Relaxed point defects in Nb2O5BeLi2 (R3m)

Each is one defect in a periodic cell, named by the atoms that it adds and removes. Nearby atoms may have rearranged, and its site needn't be the most stable one. Unless it was free, the lattice is the bulk crystal's, which may come from another functional.

One interstitial Nb atom (Be12Li24Nb25O60, charge -3), relaxed in r2SCAN:
121
Lattice="8.6152 4.974 0 0 9.9479 0 0 3.316 12.6947" pbc="T T T"
Nb 4.275 4.161 0.007
Nb 5.723 6.646 0.006
Nb 8.601 6.644 0.002
Nb 1.423 9.133 0.012
Nb 7.16 9.129 0.001
O 1.443 2.497 1.288
O 2.831 4.986 1.303
O 5.722 4.974 1.311
O 1.42 7.463 1.314
O 4.271 7.483 1.291
O 7.172 7.478 1.313
O 2.868 9.958 1.318
O 5.721 9.974 1.299
O 8.602 9.976 1.292
O 4.281 12.432 1.296
O 7.174 12.425 1.281
O 8.603 14.929 1.326
Be 1.499 2.544 2.883
Be 5.736 4.877 2.911
Be 0.028 4.972 2.91
Be 2.861 5.004 2.921
Be 1.408 7.445 2.94
Be 4.199 7.521 2.863
Be 7.26 7.521 2.916
Be 5.714 9.942 2.92
Be 2.874 9.978 2.945
Be 4.324 12.416 2.913
Be 7.165 12.353 2.878
Be 8.61 14.919 2.945
O 0.089 3.348 3.324
O 5.764 13.178 3.328
O 2.895 3.336 3.423
O 1.422 5.811 3.439
O 4.251 5.818 3.361
O 7.166 5.808 3.384
O 2.856 8.298 3.448
O 5.707 8.332 3.362
O 1.465 10.807 3.419
O 4.297 10.788 3.44
O 7.175 10.752 3.422
O 8.6 13.224 3.417
Li 5.607 6.707 4.245
Li 0.354 1.788 4.743
Li 7.202 13.719 4.734
Li 4.086 4.063 4.894
Li 1.384 4.197 4.93
Li 0.077 6.645 4.923
Li 1.54 9.061 4.916
Li 7.144 9.345 4.89
Li 2.91 11.53 4.923
Li 5.67 11.611 4.932
Li 2.992 6.605 4.987
Li 4.408 8.991 5.004
O 7.576 7.759 5.604
O 5.666 14.448 5.62
O 0.114 9.887 5.841
O 5.032 7.056 5.876
O 1.486 2.511 6.072
O 2.859 5.008 6.094
O 0.015 5.074 6.084
Nb 6.923 5.959 6.084
O 1.48 7.481 6.083
O 2.88 9.898 6.085
O 5.71 9.941 6.097
O 4.233 12.372 6.086
O 7.178 12.386 6.076
Nb 8.554 8.313 7.422
Nb 1.373 10.787 7.446
Nb 5.691 13.308 7.424
Nb 8.577 13.319 7.444
Nb 1.428 5.859 7.473
Nb 4.327 5.893 7.547
Nb 4.255 10.754 7.475
Nb 7.152 10.795 7.459
Nb 2.844 13.278 7.458
Nb 5.677 8.235 7.561
Nb 2.819 8.32 7.59
Nb 7.067 15.817 8.404
O 2.794 4.974 8.849
O 8.593 9.998 8.813
O 4.255 12.431 8.811
O 7.135 12.444 8.835
O 1.407 12.472 8.837
O 1.343 7.45 8.894
O 2.837 10.035 8.897
O 5.704 10.02 8.857
O 4.206 7.517 9.008
O 0.15 9.865 8.965
O 7.178 7.768 9.084
O 5.478 14.774 9.078
Li 1.372 4.19 9.986
Li 2.796 6.618 10.028
Li 1.473 9.1 10.044
Li 4.279 9.195 10.034
Li 2.832 11.623 10.003
Li 5.673 11.641 9.989
Li 8.585 11.63 10.002
Li 4.128 14.036 10.047
Li 7.14 9.305 10.058
Li 0.154 11.778 10.148
Li 7.119 13.875 10.141
Li 5.479 6.793 10.219
O 1.41 5.806 11.342
O 1.424 10.808 11.35
O 4.293 10.79 11.348
O 2.844 13.267 11.343
O 8.585 13.263 11.345
O 7.159 15.772 11.341
O 0.002 3.342 11.375
O 4.266 5.826 11.364
O 2.846 8.306 11.353
O 5.708 8.32 11.382
O 7.161 10.791 11.357
O 5.724 13.25 11.358
Nb 2.853 4.981 12.678
Nb 1.412 7.473 12.674
Nb 7.162 7.473 12.69
Nb 2.846 9.962 12.679
Nb 4.288 12.448 12.681
Nb 5.723 14.934 12.67
Nb 8.598 14.937 12.667

One interstitial Nb atom (Be12Li24Nb25O60, charge +2, atomic moments summing to 2.7 μB), loosely relaxed in r2SCAN:
121
Lattice="8.6152 4.974 0 0 9.9479 0 0 3.316 12.6947" pbc="T T T"
Nb 0.008 1.655 0.01
Nb 1.435 4.145 0.006
Nb 4.305 4.14 0.01
Nb 0 6.632 0.002
Nb 1.437 9.118 0.006
Nb 4.309 9.125 0.01
Nb 2.875 11.605 0.007
Nb 5.744 11.608 0.006
O 1.443 2.487 1.33
O 2.862 4.973 1.331
O 1.435 7.455 1.333
O 0.008 9.936 1.331
O 2.87 9.951 1.33
O 5.75 9.96 1.332
O 8.613 9.952 1.333
O 4.307 12.43 1.33
O 7.186 12.435 1.333
O 5.743 4.972 1.365
O 4.311 7.462 1.365
O 7.183 7.459 1.366
Li 5.75 6.628 2.381
Be 6.113 4.514 2.833
Be 3.731 7.369 2.834
Be 7.391 8.015 2.832
Be 1.492 2.504 2.94
Be 2.809 4.958 2.947
Be 0.046 9.898 2.948
Be 2.831 9.987 2.939
Be 5.763 10.013 2.948
Be 4.295 12.378 2.94
Be 0.069 5.072 2.952
Be 1.321 7.47 2.952
Be 7.231 12.328 2.952
O 2.895 3.316 3.489
O 0.125 3.406 3.478
O 7.176 5.488 3.483
O 1.403 5.836 3.49
O 4.042 5.958 3.484
O 2.735 8.353 3.478
O 6.014 8.446 3.483
O 1.424 10.797 3.489
O 4.296 10.757 3.489
O 7.226 10.792 3.49
O 5.758 13.11 3.478
O 8.606 13.217 3.49
Nb 5.745 6.633 4.8
Li 0.114 1.641 4.885
Li 1.423 4.137 4.915
Li 4.237 4.059 4.886
Li 0 6.633 4.933
Li 2.729 6.59 4.93
Li 1.451 9.113 4.914
Li 4.267 9.225 4.886
Li 7.214 9.264 4.932
Li 2.873 11.607 4.912
Li 5.742 11.623 4.916
Li 7.288 13.991 4.93
O 1.444 2.493 6.14
O 2.869 4.976 6.142
O 1.425 7.467 6.149
O 4.251 7.506 6.147
O 7.247 7.493 6.146
O -0.001 9.947 6.141
O 2.864 9.953 6.14
O 5.745 9.95 6.142
O 4.307 12.427 6.141
O 7.18 12.424 6.15
O 5.731 14.85 6.145
O 0.01 4.983 6.151
Nb 0.019 3.321 7.512
Nb 1.434 5.808 7.513
Nb 4.295 5.796 7.509
Nb 2.857 8.304 7.512
Nb 5.749 8.305 7.508
Nb 1.436 10.782 7.503
Nb 4.305 10.778 7.505
Nb 7.183 10.778 7.512
Nb 5.74 13.248 7.512
Nb 2.877 13.262 7.506
Nb 8.612 13.26 7.51
Nb 7.189 15.743 7.507
O 4.307 7.464 8.842
O 7.182 7.46 8.844
O 5.741 14.923 8.844
O 0.005 4.974 8.854
O 2.874 4.976 8.853
O 1.433 7.467 8.856
O 5.742 9.947 8.852
O 2.866 9.953 8.851
O 1.441 12.438 8.852
O 4.306 12.431 8.851
O 7.176 12.434 8.855
O 8.613 14.925 8.85
Li 1.438 4.144 10.109
Li 0.004 6.632 10.106
Li 2.873 6.631 10.106
Li 5.742 6.631 10.098
Li 1.435 9.119 10.105
Li 4.302 9.115 10.093
Li 7.188 9.116 10.095
Li 0.002 11.602 10.1
Li 2.871 11.609 10.103
Li 5.741 11.617 10.098
Li 4.304 14.095 10.104
Li 7.18 14.097 10.102
O 5.743 8.28 11.343
O 4.302 10.783 11.345
O 7.19 10.779 11.345
O 0.004 3.316 11.358
O 1.436 5.801 11.363
O 4.308 5.805 11.361
O 0.001 8.29 11.357
O 2.875 8.286 11.358
O 1.436 10.776 11.357
O 2.876 13.263 11.364
O 5.741 13.266 11.357
O 7.181 15.749 11.355
Nb 5.746 9.947 12.643
Nb 2.865 9.944 12.691
Nb 7.179 12.443 12.691
Nb 7.187 17.404 12.69

One interstitial Nb atom (Be12Li24Nb25O60, charge +4, atomic moments summing to 0.9 μB), loosely relaxed in r2SCAN:
121
Lattice="8.6152 4.974 0 0 9.9479 0 0 3.316 12.6947" pbc="T T T"
Nb 0.004 1.661 0.012
Nb 2.867 1.659 0.013
Nb 1.433 4.148 0.012
Nb 4.3 4.142 0.003
Nb 2.869 6.633 0.007
Nb 1.433 9.122 0.019
Nb 4.305 9.122 0.008
Nb 7.181 9.13 0.001
Nb 5.741 11.607 0.012
Nb 8.613 11.61 0.012
Nb 7.179 14.091 0.011
O 1.433 2.491 1.338
O 2.875 4.977 1.345
O 1.436 7.462 1.339
O 2.871 9.947 1.34
O 5.745 9.944 1.345
O 8.614 9.957 1.339
O 4.3 12.433 1.338
O 7.174 12.437 1.337
O 5.74 4.982 1.368
O 4.336 7.445 1.358
O 7.175 7.464 1.367
O 8.598 14.932 1.354
Li 5.835 6.591 2.324
Be 1.475 2.497 2.93
Be 5.515 4.605 2.878
Be 2.756 4.908 2.924
Be 0.049 5.066 2.937
Be 1.377 7.471 2.933
Be 4.025 7.578 2.878
Be 7.382 7.896 2.862
Be 0.085 9.894 2.935
Be 2.836 9.989 2.933
Be 5.742 10.08 2.925
Be 4.257 12.354 2.937
Be 7.19 12.397 2.93
O 2.863 3.306 3.494
O 0.074 3.414 3.502
O 1.444 5.827 3.493
O 4.346 5.775 3.496
O 2.815 8.318 3.501
O 5.822 8.28 3.504
O 1.425 10.786 3.495
O 4.291 10.759 3.493
O 7.186 10.793 3.494
O 5.695 13.157 3.503
O 8.603 13.265 3.496
O 7.137 5.79 3.651
Li 0.173 1.626 4.877
Li 4.172 3.988 4.92
Li 1.407 4.132 4.91
Li 2.679 6.591 4.893
Nb 5.799 6.607 4.91
Li 1.45 9.11 4.906
Li 4.247 9.302 4.886
Li 7.247 9.317 4.921
Li 2.858 11.601 4.911
Li 5.74 11.638 4.909
Li 8.611 11.621 4.913
Li 7.293 13.958 4.879
O 4.288 7.473 6.033
O 1.453 2.487 6.148
O 0.018 4.979 6.149
O 2.878 4.968 6.133
O 1.433 7.458 6.138
O 7.255 7.504 6.098
O 0.008 9.943 6.139
O 5.753 9.946 6.132
O 2.873 9.951 6.137
O 4.313 12.419 6.149
O 7.187 12.421 6.148
O 5.74 14.841 6.1
Nb 0.031 3.316 7.503
Nb 1.443 5.8 7.5
Nb 4.305 5.786 7.494
Nb 0.012 8.281 7.501
Nb 2.869 8.291 7.479
Nb 5.758 8.301 7.493
Nb 1.45 10.771 7.5
Nb 4.315 10.773 7.498
Nb 7.19 10.774 7.503
Nb 5.758 13.239 7.503
Nb 2.882 13.257 7.503
Nb 7.21 15.734 7.498
O 0.009 4.966 8.832
O 2.882 4.973 8.832
O 1.454 7.459 8.825
O 4.319 7.454 8.813
O 7.186 7.454 8.823
O 0.008 9.945 8.834
O 2.883 9.932 8.824
O 5.75 9.94 8.829
O 1.446 12.432 8.833
O 4.318 12.432 8.832
O 7.186 12.43 8.832
O 5.753 14.923 8.824
Li 1.438 4.142 10.133
Li 0.008 6.632 10.124
Li 2.873 6.629 10.124
Li 5.749 6.626 10.121
Li 1.443 9.116 10.126
Li 4.299 9.109 10.107
Li 7.195 9.112 10.114
Li 0.005 11.601 10.129
Li 2.872 11.607 10.126
Li 5.746 11.62 10.114
Li 4.307 14.093 10.129
Li 7.186 14.098 10.126
O 5.744 8.275 11.336
O 4.296 10.784 11.336
O 7.193 10.785 11.337
O -0.001 3.317 11.368
O 1.435 5.804 11.365
O 4.304 5.801 11.363
O 0.002 8.295 11.361
O 2.87 8.29 11.358
O 1.435 10.78 11.367
O 2.87 13.265 11.368
O 5.741 13.267 11.359
O 7.179 15.753 11.364
Nb 5.742 9.948 12.627

One interstitial Nb atom (Be12Li24Nb25O60, charge -2, atomic moments summing to 0.9 μB), loosely relaxed in r2SCAN:
121
Lattice="8.6152 4.974 0 0 9.9479 0 0 3.316 12.6947" pbc="T T T"
Nb 1.412 9.136 0.002
O 1.441 2.479 1.273
O 2.81 4.971 1.289
O 5.707 4.972 1.309
O 1.404 7.468 1.308
O 4.254 7.485 1.273
O 7.142 7.464 1.308
O 2.856 9.962 1.315
O 5.714 9.968 1.302
O 8.589 9.996 1.266
O 4.279 12.435 1.301
O 7.163 12.436 1.301
O 8.584 14.932 1.33
Be 4.098 7.572 2.807
Be 1.431 2.552 2.868
Be 5.682 4.901 2.905
Be 2.789 4.984 2.907
Be 1.362 7.465 2.924
Be 7.238 7.53 2.924
Be 2.823 9.985 2.934
Be 5.687 9.961 2.917
Be 8.614 9.971 2.873
Be 4.278 12.425 2.913
Be 7.133 12.402 2.91
Be 8.562 14.916 2.944
O 0.058 3.396 3.195
O 4.154 5.802 3.338
O 2.844 3.312 3.429
O 1.377 5.84 3.434
O 7.09 5.803 3.439
O 2.794 8.321 3.432
O 5.65 8.348 3.387
O 1.409 10.777 3.448
O 7.138 10.783 3.444
O 5.712 13.223 3.398
O 4.263 10.793 3.459
O 8.562 13.269 3.467
Li 5.276 6.769 4.218
Li 7.074 13.89 4.844
Li 1.122 3.984 4.917
Li 4.08 4.054 4.857
Li 2.81 6.522 4.904
Li 0.025 6.663 4.915
Li 1.503 9.042 4.909
Li 4.365 9.101 4.95
Li 7.141 9.372 4.897
Li 0.527 11.448 4.944
Li 2.986 11.567 4.925
Li 5.711 11.626 4.923
O 7.977 7.829 5.391
O 5.506 4.736 5.777
Nb 6.698 6.457 5.857
O 4.626 7.291 5.924
O 2.852 4.957 6.117
O 0.031 5.098 6.125
O 1.474 7.488 6.084
O 2.884 9.911 6.098
O 5.757 9.944 6.131
O 4.305 12.384 6.111
O 7.188 12.446 6.115
O 1.586 12.38 6.165
O 8.527 15.013 6.196
Nb 8.593 8.263 7.435
Nb 1.47 5.819 7.477
Nb 4.376 5.768 7.461
Nb 0.025 8.296 7.519
Nb 2.895 8.272 7.511
Nb 4.32 10.758 7.494
Nb 7.201 10.791 7.488
Nb 2.898 13.252 7.497
Nb 5.753 13.324 7.458
Nb 5.751 8.276 7.591
Nb 1.481 10.765 7.553
Nb 7.287 15.726 8.035
O 0.017 4.975 8.819
O 2.879 4.961 8.829
O 4.327 12.44 8.843
O 1.454 7.411 8.875
O 4.278 7.409 8.904
O 2.932 9.943 8.887
O 5.771 10.025 8.874
O 7.189 12.428 8.857
O 1.463 12.458 8.881
O 7.191 7.606 9.042
O 0.246 9.787 9.002
O 5.649 14.884 9.023
Li 1.423 4.153 10.025
Li 0.011 6.627 10.038
Li 2.878 6.594 10.032
Li 4.334 9.126 10.048
Li 5.737 11.628 10.034
Li 5.648 6.665 10.137
Li 1.536 9.047 10.082
Li 7.194 9.192 10.074
Li 2.885 11.609 10.055
Li 0.088 11.703 10.127
Li 7.174 13.98 10.122
Li 4.273 14.078 10.063
O 1.409 5.797 11.329
O 4.28 5.815 11.347
O 2.851 8.29 11.335
O 1.423 10.805 11.342
O 4.284 10.785 11.336
O 7.155 10.781 11.348
O 2.848 13.268 11.332
O 5.726 13.261 11.341
O 8.585 13.256 11.338
O 7.157 15.767 11.335
O 5.708 8.302 11.356
O 8.602 8.308 11.361
Nb 2.852 4.976 12.669
Nb 1.403 7.463 12.663
Nb 4.271 7.472 12.687
Nb 7.155 7.472 12.687
Nb 2.838 9.952 12.669
Nb 5.71 9.953 12.687
Nb 8.591 9.955 12.69
Nb 7.152 12.441 12.686
Nb 4.283 12.453 12.669
Nb 5.721 14.929 12.675
Nb 8.59 14.94 12.659

One interstitial O atom (Be12Li24Nb24O61, charge -2), loosely relaxed in r2SCAN:
121
Lattice="8.6152 4.974 0 0 9.9479 0 0 3.316 12.6947" pbc="T T T"
O 1.417 2.466 1.272
O 2.83 4.948 1.281
O 5.687 4.954 1.28
O 7.221 7.427 1.281
O 1.448 7.454 1.293
O 4.313 7.521 1.276
O 0.041 9.929 1.282
O 2.899 9.948 1.273
O 8.601 9.943 1.293
O 5.739 10 1.28
O 4.295 12.461 1.272
O 7.18 12.451 1.293
Be 1.407 2.426 2.916
Be 2.691 4.815 2.945
Be 5.301 5.166 2.911
Be 7.211 6.989 2.908
Be 1.477 7.43 2.927
Be 4.673 7.753 2.919
Be 0.219 9.876 2.946
Be 8.575 9.929 2.928
Be 2.94 9.963 2.916
Be 5.705 10.182 2.943
Be 4.26 12.487 2.917
Be 7.181 12.483 2.927
O 5.726 6.635 3.166
O 2.734 3.191 3.42
O 1.341 5.764 3.441
O 0.088 8.234 3.446
O 1.602 10.717 3.426
O 7.192 10.887 3.442
O 4.27 10.951 3.425
O 0.013 3.319 3.47
O 2.889 8.297 3.463
O 5.736 13.255 3.469
O 3.922 5.337 3.626
O 7.752 5.704 3.622
O 5.554 8.85 3.619
Li 2.97 6.562 4.676
Li 7.084 9.087 4.675
Li 2.869 11.609 4.743
Li 7.212 14.197 4.672
Li 1.382 4.121 4.805
Li 0.003 6.634 4.77
Li 1.494 9.084 4.803
Li 5.753 11.675 4.803
Li 0.073 1.685 4.856
Li 4.306 4.07 4.865
Li 4.268 9.19 4.86
Li 5.763 6.626 4.966
O 1.438 2.484 6.115
O 2.853 4.958 6.145
O 5.749 4.977 6.112
O 1.436 7.461 6.113
O 4.308 7.456 6.11
O 7.177 7.464 6.11
O 0.022 9.941 6.143
O 8.612 9.949 6.112
O 2.875 9.953 6.115
O 5.739 9.974 6.143
O 4.303 12.436 6.116
O 7.182 12.438 6.113
Nb 1.432 5.803 7.459
Nb 4.305 5.802 7.459
Nb 0.004 8.287 7.459
Nb 2.874 8.286 7.453
Nb 5.743 8.294 7.458
Nb 8.611 8.292 7.457
Nb 1.441 10.775 7.469
Nb 4.309 10.783 7.469
Nb 7.181 10.781 7.458
Nb 2.869 13.262 7.468
Nb 5.748 13.267 7.457
Nb 7.184 15.751 7.463
O 2.869 4.975 8.814
O 1.437 7.461 8.81
O 4.307 7.461 8.81
O 7.178 7.463 8.81
O 0.001 9.946 8.816
O 2.875 9.944 8.815
O 8.612 9.947 8.811
O 5.745 9.951 8.817
O 1.432 12.436 8.815
O 4.311 12.439 8.816
O 7.181 12.436 8.811
O 5.745 14.925 8.81
Li 1.433 4.142 10.068
Li 2.865 6.632 10.066
Li 5.745 6.639 10.07
Li 1.436 9.12 10.076
Li 4.306 9.126 10.076
Li 7.172 9.117 10.076
Li 2.874 11.603 10.077
Li 5.75 11.607 10.077
Li 8.608 11.606 10.072
Li 4.31 14.098 10.067
Li 7.182 14.093 10.075
Li 8.612 16.581 10.076
O 1.429 5.798 11.293
O 4.304 5.811 11.292
O 2.858 8.299 11.305
O 5.74 8.295 11.313
O 8.614 8.277 11.304
O 1.44 10.769 11.308
O 4.311 10.778 11.311
O 7.175 10.774 11.313
O 2.877 13.265 11.292
O 5.756 13.274 11.304
O 8.603 13.266 11.309
O 7.184 15.762 11.307
Nb 0.003 4.961 12.656
Nb 2.87 4.977 12.657
Nb 1.419 7.454 12.658
Nb 4.288 7.464 12.653
Nb 7.173 7.463 12.683
Nb 2.873 9.953 12.681
Nb 5.741 9.95 12.678
Nb 1.448 12.428 12.662
Nb 4.317 12.447 12.651
Nb 7.177 12.432 12.681
Nb 5.743 14.942 12.66
Nb 8.614 14.925 12.676

Li in place of one Be atom (Be11Li25Nb24O60, charge -1), loosely relaxed in r2SCAN:
120
Lattice="8.6152 4.974 0 0 9.9479 0 0 3.316 12.6947" pbc="T T T"
O 0 9.958 1.194
O 1.44 2.493 1.306
O 0.001 4.98 1.305
O 2.873 4.984 1.302
O 5.745 4.987 1.305
O 1.431 7.469 1.305
O 4.305 7.472 1.305
O 7.176 7.467 1.306
O 2.871 9.962 1.305
O 5.743 9.956 1.302
O 4.312 12.446 1.304
O 7.184 12.443 1.305
Be 1.497 2.475 2.941
Be 0 4.945 2.929
Be 2.873 4.985 2.926
Be 5.731 5.044 2.941
Be 1.388 7.431 2.942
Be 7.117 7.449 2.942
Be 4.273 7.491 2.928
Be 2.884 10.019 2.941
Be 5.742 9.958 2.927
Be 7.226 12.405 2.942
Be 4.342 12.465 2.928
Li 0 9.959 2.965
O -0.001 3.317 3.471
O 2.912 3.36 3.458
O 1.444 5.763 3.458
O 4.259 5.832 3.457
O 6.99 5.921 3.541
O 2.862 8.306 3.468
O 5.701 8.334 3.458
O 7.169 10.737 3.458
O 4.355 10.806 3.457
O 1.624 10.896 3.54
O 8.614 13.06 3.541
O 5.751 13.28 3.468
Li 0 1.688 4.779
Li 1.441 4.155 4.812
Li 4.307 4.157 4.814
Li 0 6.627 4.825
Li 2.865 6.643 4.814
Li 5.725 6.647 4.824
Li 1.439 9.134 4.778
Li 4.307 9.131 4.814
Li 7.173 9.128 4.812
Li 2.889 11.622 4.824
Li 5.75 11.617 4.814
Li 7.176 14.109 4.776
O 1.436 2.506 6.097
O -0.001 4.983 6.095
O 2.871 4.984 6.096
O 5.734 4.981 6.097
O 1.441 7.466 6.098
O 4.306 7.471 6.094
O 7.178 7.479 6.097
O -0.001 9.956 6.077
O 2.879 9.955 6.097
O 5.743 9.958 6.096
O 4.308 12.445 6.094
O 7.173 12.439 6.098
Nb 0 3.326 7.445
Nb 1.436 5.813 7.447
Nb 4.308 5.813 7.447
Nb 0 8.298 7.439
Nb 2.872 8.299 7.445
Nb 5.744 8.299 7.447
Nb 1.436 10.787 7.436
Nb 4.307 10.787 7.447
Nb 7.18 10.786 7.447
Nb 2.871 13.273 7.448
Nb 5.744 13.273 7.445
Nb 7.179 15.761 7.436
O -0.001 4.984 8.797
O 2.872 4.984 8.799
O 1.434 7.474 8.794
O 4.307 7.471 8.797
O 7.179 7.468 8.793
O -0.001 9.959 8.785
O 2.869 9.959 8.794
O 5.742 9.958 8.799
O 1.435 12.442 8.793
O 4.307 12.445 8.798
O 7.181 12.447 8.794
O 5.745 14.933 8.794
Li 1.435 4.156 10.068
Li 0 6.647 10.071
Li 2.872 6.643 10.074
Li 5.743 6.639 10.07
Li 1.436 9.129 10.07
Li 4.307 9.127 10.074
Li 7.18 9.13 10.068
Li 0 11.614 10.065
Li 2.872 11.613 10.07
Li 5.743 11.617 10.075
Li 4.307 14.101 10.074
Li 7.179 14.103 10.07
O 0 3.326 11.292
O 1.44 5.818 11.313
O 4.308 5.812 11.319
O 0.001 8.3 11.319
O 2.872 8.3 11.316
O 5.738 8.3 11.313
O 1.439 10.781 11.312
O 4.307 10.786 11.318
O 7.176 10.792 11.313
O 2.877 13.274 11.313
O 5.744 13.273 11.316
O 7.177 15.755 11.312
Nb 0.001 4.985 12.661
Nb 2.872 4.984 12.677
Nb 1.437 7.469 12.679
Nb 4.308 7.471 12.676
Nb 7.18 7.47 12.662
Nb 0 9.958 12.675
Nb 2.87 9.958 12.678
Nb 5.743 9.959 12.677
Nb 1.435 12.445 12.661
Nb 4.306 12.445 12.676
Nb 7.178 12.443 12.679
Nb 5.745 14.932 12.678

Li in place of one Nb atom (Be12Li25Nb23O60, charge +2), loosely relaxed in r2SCAN:
120
Lattice="8.6152 4.974 0 0 9.9479 0 0 3.316 12.6947" pbc="T T T"
O 1.434 2.486 1.303
O 0.001 4.973 1.304
O 2.872 4.972 1.305
O 5.743 4.971 1.301
O 1.436 7.462 1.301
O 4.31 7.458 1.302
O 7.182 7.461 1.303
O 0.001 9.948 1.3
O 2.873 9.945 1.302
O 5.745 9.946 1.304
O 4.308 12.431 1.303
O 7.181 12.436 1.301
Be 1.436 2.487 2.919
Be 0 4.975 2.92
Be 2.859 4.966 2.919
Be 5.74 4.975 2.913
Be 1.433 7.463 2.913
Be 4.308 7.457 2.913
Be 7.18 7.461 2.919
Be 2.875 9.949 2.913
Be 5.757 9.94 2.919
Be 0 9.963 2.917
Be 4.308 12.43 2.914
Be 7.182 12.437 2.913
O -0.001 3.316 3.476
O 2.873 3.312 3.466
O 1.432 5.808 3.466
O 4.301 5.8 3.472
O 7.174 5.804 3.465
O 2.871 8.29 3.468
O 5.742 8.286 3.466
O 1.439 10.778 3.464
O 4.313 10.773 3.471
O 7.182 10.781 3.466
O 5.743 13.264 3.468
O 8.614 13.271 3.47
Li 4.293 4.139 4.772
Li 0 6.616 4.786
Li 2.858 6.625 4.773
Li 5.757 6.64 4.786
Li 1.434 9.134 4.771
Li 4.326 9.114 4.775
Li 2.856 11.615 4.787
Li 5.758 11.593 4.775
Li 7.179 14.108 4.771
Li 0 1.718 4.858
Li 1.384 4.114 4.858
Li 7.231 9.088 4.857
O 1.482 2.459 6.14
O 2.796 4.931 6.131
O 0.005 5.018 6.148
O 5.716 4.973 6.113
O 4.291 7.449 6.114
O 7.143 7.433 6.147
O 1.424 7.485 6.114
O 2.894 9.949 6.112
O 5.815 9.908 6.124
O 0 10.035 6.133
O 4.319 12.417 6.113
O 7.182 12.455 6.114
Nb 4.252 5.774 7.439
Nb 1.38 5.854 7.443
Nb 5.729 8.224 7.442
Nb 2.869 8.296 7.439
Li 8.603 8.299 7.411
Nb 4.362 10.745 7.439
Nb 1.508 10.801 7.442
Nb 7.23 10.823 7.441
Nb 2.886 13.19 7.442
Nb 5.738 13.266 7.439
Nb 8.612 13.326 7.439
Nb 7.106 15.773 7.442
O 0.004 5.02 8.734
O 7.141 7.433 8.734
O 0 10.036 8.748
O 1.482 12.408 8.741
O 2.796 4.931 8.75
O 4.29 7.449 8.765
O 1.425 7.485 8.766
O 2.894 9.948 8.767
O 5.814 9.908 8.757
O 4.319 12.417 8.766
O 7.181 12.457 8.765
O 5.716 14.921 8.766
Li 1.385 4.113 10.039
Li 7.233 9.088 10.038
Li 0.002 11.666 10.038
Li 0.001 6.615 10.109
Li 2.859 6.623 10.119
Li 5.759 6.64 10.109
Li 1.435 9.134 10.121
Li 4.329 9.113 10.116
Li 2.859 11.613 10.109
Li 5.759 11.59 10.117
Li 4.293 14.087 10.12
Li 7.179 14.107 10.12
O 0.001 3.315 11.316
O 1.435 5.804 11.321
O 4.305 5.8 11.316
O 0.001 8.292 11.315
O 2.873 8.289 11.317
O 5.743 8.287 11.32
O 1.438 10.776 11.321
O 4.311 10.774 11.316
O 7.181 10.778 11.32
O 2.873 13.261 11.32
O 5.744 13.263 11.317
O 7.177 15.75 11.321
Nb 0 4.971 12.676
Nb 2.87 4.972 12.677
Nb 1.438 7.461 12.679
Nb 4.306 7.458 12.679
Nb 7.181 7.463 12.676
Nb 0 9.948 12.677
Nb 2.873 9.946 12.678
Nb 5.748 9.945 12.677
Nb 1.436 12.435 12.675
Nb 4.31 12.433 12.678
Nb 7.181 12.437 12.679
Nb 5.744 14.919 12.679
